Relaxed structures: I4/mmm Ca4Sb2O(001) on I4/mmm Ca4As2O(001)

1 cell of Ca4Sb2O(001) on 1 of Ca4As2O(001), with [100] along [010]; the film is strained by −3.2% and −3.2% in the plane and +1.8% along its normal. The learned potential PET-MAD placed the film on the substrate, for up to three pairs of terminations. DFT then relaxed up to 6 Å on each side of the interface, with the rest of the substrate held and the rest of the film rigid, and the same atoms of each slab alone.

The interface (6 As, 24 Ca, 6 O and 6 Sb atoms), relaxed in r2SCAN+rVV10:
42
Lattice="4.5304 0 0 0 4.5304 0 0 0 60.48" pbc="T T F"
Ca 0.002 0.004 7.773
As 2.263 2.263 8.179
O 4.53 4.529 10.244
Ca 2.263 0 10.291
Ca 4.527 2.265 10.294
As 2.265 2.265 12.392
Ca 0 0 12.921
Ca 2.265 2.265 15.337
As 0 0 15.866
Ca 2.265 0 17.968
Ca 0 2.265 17.968
O 2.265 2.265 17.968
As 0 0 20.071
Ca 2.265 2.265 20.6
Ca 0 0 23.016
As 2.265 2.265 23.545
O 0.001 0 25.627
Ca 2.266 0 25.636
Ca 0.001 2.265 25.636
As 2.266 2.265 27.739
Ca 0.001 0 28.212
Ca 2.267 2.265 30.754
Sb 0.002 4.53 31.305
Ca 0.002 2.265 33.613
O 2.267 2.264 33.647
Ca 2.267 4.529 33.613
Sb 0.002 4.529 35.898
Ca 2.267 2.264 36.356
Ca 0.001 4.53 39.088
Sb 2.267 2.265 39.548
O 0.002 0 41.859
Ca 0.003 2.265 41.857
Ca 2.267 4.53 41.86
Sb 2.267 2.264 44.17
Ca 0.002 4.53 44.629
Ca 2.267 2.264 47.36
Sb 0.002 4.53 47.82
Ca 0.002 2.263 50.139
Ca 2.266 4.527 50.137
O 2.267 2.263 50.205
Sb 4.529 4.53 52.472
Ca 2.265 2.264 52.748

The strained slab of I4/mmm Ca4Sb2O(001) alone (12 Ca, 3 O and 6 Sb atoms), relaxed in r2SCAN+rVV10:
21
Lattice="4.5304 0 0 0 4.5304 0 0 0 35.84" pbc="T T F"
Ca 2.266 2.264 7.029
Sb 0 4.529 7.302
Ca 0.003 2.263 9.634
O 2.267 2.263 9.561
Ca 2.269 4.528 9.636
Sb 0.002 4.529 11.961
Ca 2.267 2.264 12.42
Ca 0.002 4.53 15.151
Sb 2.267 2.264 15.611
O 0.002 0 17.923
Ca 0.003 2.265 17.921
Ca 2.267 4.529 17.923
Sb 2.267 2.264 20.233
Ca 0.002 4.53 20.692
Ca 2.267 2.264 23.423
Sb 0.002 4.53 23.884
Ca 0.002 2.263 26.202
Ca 2.266 4.527 26.201
O 2.267 2.263 26.269
Sb 4.53 4.53 28.535
Ca 2.266 2.264 28.811
